Relaxed surfaces of CdIn6As4Se4 (F-43m)

Miller indices refer to the conventional cell with roughly a = 12.0 Å. A slab's termination, or an adsorbate's site, needn't be the most stable one. Unless it was free, the lattice is the bulk crystal's, which may come from another functional.

A (110) slab (12 As, 3 Cd, 18 In and 12 Se atoms), relaxed in r2SCAN+rVV10 with the first 15 atoms held:
45
Lattice="8.5119 0 0 0 12.0377 0 0 0 25.1095" pbc="T T F"
Se 4.256 4.577 11.446
In 2.11 3.009 11.518
In 6.402 3.009 11.518
As 4.256 10.557 11.502
As 0 4.538 11.569
In 2.146 9.028 11.554
In 6.366 9.028 11.554
Se 0 10.596 11.625
Se 2.038 1.441 13.664
Se 6.474 1.441 13.664
Cd 0 6.019 13.664
In 4.256 6.044 13.664
As 2.095 7.5 13.664
As 6.417 7.5 13.664
In 4.256 12.012 13.664
Se 4.256 4.407 6.722
As 4.256 10.585 6.767
As 0 4.846 6.917
Se 0 10.55 7.302
In 2.088 3.43 7.663
In 6.424 3.43 7.663
In 2.279 9.302 7.768
In 6.233 9.302 7.768
Cd 4.256 11.817 9.196
In 0 5.908 9.343
As 2.242 1.476 9.358
As 6.27 1.476 9.358
Se 2.26 7.364 9.431
Se 6.252 7.364 9.431
In 0 0.166 9.511
Se 0 10.552 15.477
As 0 4.414 15.692
In 2.166 9.035 15.823
In 6.346 9.035 15.823
As 4.256 10.592 15.839
Se 4.256 4.594 15.859
In 2.171 2.961 15.955
In 6.341 2.961 15.955
In 0 0.404 17.323
In 0 6.433 17.31
Cd 4.256 0.453 17.609
Se 2.203 7.518 17.874
Se 6.309 7.518 17.874
As 2.071 1.665 18.199
As 6.441 1.665 18.199

A (110) slab (12 As, 3 Cd, 18 In and 12 Se atoms), relaxed in r2SCAN+rVV10:
45
Lattice="8.5119 0 0 0 12.0377 0 0 0 27.3271" pbc="T T F"
As 4.256 10.504 6.847
Se 0 10.534 7.313
In 2.244 9.403 7.931
In 6.268 9.403 7.931
As 2.141 1.627 9.05
As 6.371 1.627 9.05
Cd 4.256 0.115 9.101
In 0 0.278 9.538
Se 2.265 7.365 9.543
Se 6.247 7.365 9.543
In 0 6.201 10.058
In 2.246 2.741 11.359
In 6.266 2.741 11.359
Se 4.256 4.495 11.434
As 4.256 10.648 11.374
As 0 4.198 11.601
Se 0 10.509 11.601
In 2.211 9.071 11.721
In 6.301 9.071 11.721
Se 2.052 1.383 13.664
Se 6.46 1.383 13.664
Cd 0 5.786 13.664
In 4.256 5.882 13.664
As 2.085 7.358 13.664
As 6.427 7.358 13.664
In 4.256 11.978 13.664
In 2.211 9.071 15.607
In 6.301 9.071 15.607
As 0 4.198 15.726
Se 0 10.509 15.726
Se 4.256 4.495 15.893
In 2.246 2.741 15.968
In 6.266 2.741 15.968
As 4.256 10.648 15.954
In 0 6.201 17.269
In 0 0.278 17.789
Se 2.265 7.365 17.784
Se 6.247 7.365 17.784
Cd 4.256 0.115 18.227
As 2.141 1.627 18.277
As 6.371 1.627 18.277
In 2.244 9.403 19.397
In 6.268 9.403 19.397
Se 0 10.534 20.014
As 4.256 10.504 20.48

A (100) slab (16 As, 4 Cd, 24 In and 16 Se atoms), relaxed in r2SCAN+rVV10 with the first 22 atoms held:
60
Lattice="8.5119 0 0 0 17.0239 0 0 0 26.4685" pbc="T T F"
As 0 2.095 11.753
Se 4.256 2.218 11.793
Se 4.256 6.294 11.793
As 0 6.417 11.753
As 0 10.607 11.753
Se 4.256 10.73 11.793
Se 4.256 14.806 11.793
As 0 14.929 11.753
Cd 0 0 13.234
In 0 4.256 13.209
Cd 0 8.512 13.234
In 0 12.768 13.209
In 4.256 0 13.26
In 4.256 8.512 13.26
As 2.095 0 14.715
As 6.417 0 14.715
Se 2.218 4.256 14.676
Se 6.294 4.256 14.676
As 2.095 8.512 14.715
As 6.417 8.512 14.715
Se 2.218 12.768 14.676
Se 6.294 12.768 14.676
In 4.256 9.705 7.971
Cd 4.256 12.768 7.992
In 4.256 15.831 7.971
As 3.007 4.256 8.526
As 5.505 4.256 8.526
As 1.738 12.768 8.531
As 6.774 12.768 8.531
Se 2.032 8.554 8.738
Se 6.48 8.554 8.738
Se 2.032 16.982 8.738
Se 6.48 16.982 8.738
In 2.192 2.318 10.182
In 6.32 2.318 10.182
In 2.192 6.194 10.182
In 6.32 6.194 10.182
In 2.067 10.786 10.233
In 6.445 10.786 10.233
In 2.067 14.75 10.233
In 6.445 14.75 10.233
In 2.06 2.151 16.245
In 6.452 2.151 16.245
In 2.06 6.361 16.245
In 6.452 6.361 16.245
In 2.219 10.633 16.294
In 6.293 10.633 16.294
In 2.219 14.902 16.294
In 6.293 14.902 16.294
As 4.256 3.093 17.582
As 4.256 5.419 17.582
Se 0 10.533 17.716
Se 0 15.003 17.716
Se 0 2.029 17.826
Se 0 6.483 17.826
As 4.256 10.285 17.945
As 4.256 15.251 17.945
Cd 4.256 12.768 18.236
In 0 12.768 19.382
In 0 4.256 19.63

A (100) slab (16 As, 4 Cd, 24 In and 16 Se atoms), relaxed in r2SCAN+rVV10 with the first 22 atoms held:
60
Lattice="8.5119 0 0 0 17.0239 0 0 0 26.4685" pbc="T T F"
As 0 2.095 11.753
Se 4.256 2.218 11.793
Se 4.256 6.294 11.793
As 0 6.417 11.753
As 0 10.607 11.753
Se 4.256 10.73 11.793
Se 4.256 14.806 11.793
As 0 14.929 11.753
Cd 0 0 13.234
In 0 4.256 13.209
Cd 0 8.512 13.234
In 0 12.768 13.209
In 4.256 0 13.26
In 4.256 8.512 13.26
As 2.095 0 14.715
As 6.417 0 14.715
Se 2.218 4.256 14.676
Se 6.294 4.256 14.676
As 2.095 8.512 14.715
As 6.417 8.512 14.715
Se 2.218 12.768 14.676
Se 6.294 12.768 14.676
In 4.256 9.714 7.953
Cd 4.256 12.768 7.971
In 4.256 15.821 7.953
As 1.72 12.768 8.524
As 6.792 12.768 8.524
As 3.016 4.256 8.552
As 5.496 4.256 8.552
Se 2.03 8.556 8.734
Se 6.482 8.556 8.734
Se 2.03 16.979 8.734
Se 6.482 16.979 8.734
In 2.191 2.291 10.182
In 6.32 2.291 10.182
In 2.191 6.221 10.182
In 6.32 6.221 10.182
In 2.066 10.79 10.23
In 6.446 10.79 10.23
In 2.066 14.746 10.23
In 6.446 14.746 10.23
In 2.105 2.163 16.263
In 6.407 2.163 16.263
In 2.105 6.349 16.263
In 6.407 6.349 16.263
In 2.245 10.628 16.28
In 6.267 10.628 16.28
In 2.245 14.908 16.28
In 6.267 14.908 16.28
As 4.256 3.073 17.662
As 4.256 5.439 17.662
Se 0 10.506 17.697
Se 0 15.03 17.697
Se 0 2.024 17.795
Se 0 6.488 17.795
As 4.256 10.287 17.962
As 4.256 15.249 17.962
Cd 4.256 12.768 18.254
In 0 12.768 19.23
In 0 4.256 19.593

A (210) slab (16 As, 4 Cd, 24 In and 16 Se atoms), relaxed in r2SCAN+rVV10 with the first 23 atoms held:
60
Lattice="12.0377 0 0 -6.0189 13.4586 0 0 0 25.2602" pbc="T T F"
In -3.009 10.756 10.606
Se 1.441 8.72 11.171
As 7.5 8.738 11.224
Se 10.596 1.934 11.284
As 4.538 1.987 11.266
Cd 6.019 0 11.929
In 3.009 6.707 11.917
In -3.009 6.752 11.94
As 1.481 4.721 12.633
As -1.481 11.471 12.591
Se 4.577 11.525 12.573
Se 7.46 4.739 12.687
In 3.009 2.703 13.252
In 9.028 2.68 13.297
In -0.025 9.421 13.275
In 6.044 9.421 13.275
Se 1.441 0.645 13.863
As 7.5 0.662 13.916
Se 4.577 7.317 13.976
As -1.481 7.371 13.958
Cd 0 5.383 14.621
In -3.009 12.09 14.609
In 3.009 12.135 14.632
In 4.844 3.694 7.117
Se 4.255 0.824 7.318
As 11.262 1.361 7.435
As 0.903 3.006 8.222
As 4.436 10.243 8.282
In 8.214 6.316 8.413
Se -1.596 10.203 8.535
In -0.432 12.444 8.498
Se 7.451 3.531 8.588
In 5.677 12.497 8.621
In 9.175 1.563 9.098
In 2.727 1.495 9.387
Cd 5.614 8.217 9.424
As 4.251 5.998 9.683
Se -1.457 6.171 9.944
As 1.654 12.953 9.905
In 3.038 10.746 10.421
In 0.001 4.005 10.497
Se -4.544 12.871 10.454
In 5.841 4.188 10.655
As -1.463 3.403 15.229
Se 4.7 3.249 15.336
Se 1.473 10.067 15.408
As 7.421 10.025 15.485
In 2.602 7.714 15.571
In -3.379 7.607 15.727
In 0.015 1.407 15.971
In 6.068 0.912 16.08
Se -1.6 12.541 16.727
In 2.622 3.842 16.77
As 4.043 13.237 16.806
In 8.708 3.495 16.969
As 1.324 6.052 16.969
Cd 5.697 11.267 16.965
Se 7.641 5.844 17.259
As 8.172 1.083 17.972
Se 1.463 1.951 18.003

A (331) slab (16 As, 4 Cd, 24 In and 16 Se atoms), relaxed in r2SCAN+rVV10 with the first 28 atoms held:
60
Lattice="8.5119 0 0 4.256 18.5514 0 0 0 24.4347" pbc="T T F"
As 2.161 2.418 9.995
As 6.351 2.418 9.995
Se 8.512 11.799 10.062
Cd 4.256 0.976 10.335
In 8.512 1.001 10.329
In 6.366 10.256 10.352
In 10.658 10.256 10.352
Se 4.256 5.899 11.269
As 8.512 5.889 11.397
Se 6.474 15.072 11.385
Se 10.55 15.072 11.385
In 2.11 4.39 11.698
In 6.402 4.39 11.698
In 4.256 13.645 11.721
As 4.256 0.015 12.713
Se 8.512 0.082 12.824
As 6.417 9.253 12.757
As 10.607 9.253 12.757
In 4.256 7.836 13.091
Cd 8.512 7.811 13.096
In 6.402 17.091 13.114
In 10.622 17.091 13.114
Se 8.512 12.734 14.03
Se 2.038 3.356 14.147
Se 6.474 3.356 14.147
As 4.256 12.724 14.159
In 6.366 11.224 14.46
In 10.658 11.224 14.46
Se 4.256 4.824 6.942
As 8.512 5.28 6.95
As 6.379 14.368 6.939
As 10.645 14.368 6.939
Cd 4.256 13.274 7.897
In 8.512 13.32 7.908
In 2.058 4.088 7.972
In 6.454 4.088 7.972
As 8.512 17.822 8.405
Se 4.256 17.628 8.593
Se 2.296 8.242 8.793
Se 6.216 8.242 8.793
In 6.536 16.207 8.8
In 10.488 16.207 8.8
In 8.512 7.129 8.912
As 4.256 11.742 9.979
In 4.256 1.91 14.531
In 2.105 5.622 15.297
In 6.407 5.622 15.297
In 8.512 14.92 15.361
Cd 4.256 14.748 15.62
Se 4.256 7 15.707
As 6.332 16.245 15.69
As 10.692 16.245 15.69
As 8.512 6.921 15.908
In 8.512 9.439 16.748
In 2.19 0.033 16.814
In 6.322 0.033 16.814
Se 6.236 10.406 16.939
Se 10.788 10.406 16.939
As 4.256 1.574 17.187
Se 8.512 1.139 17.504
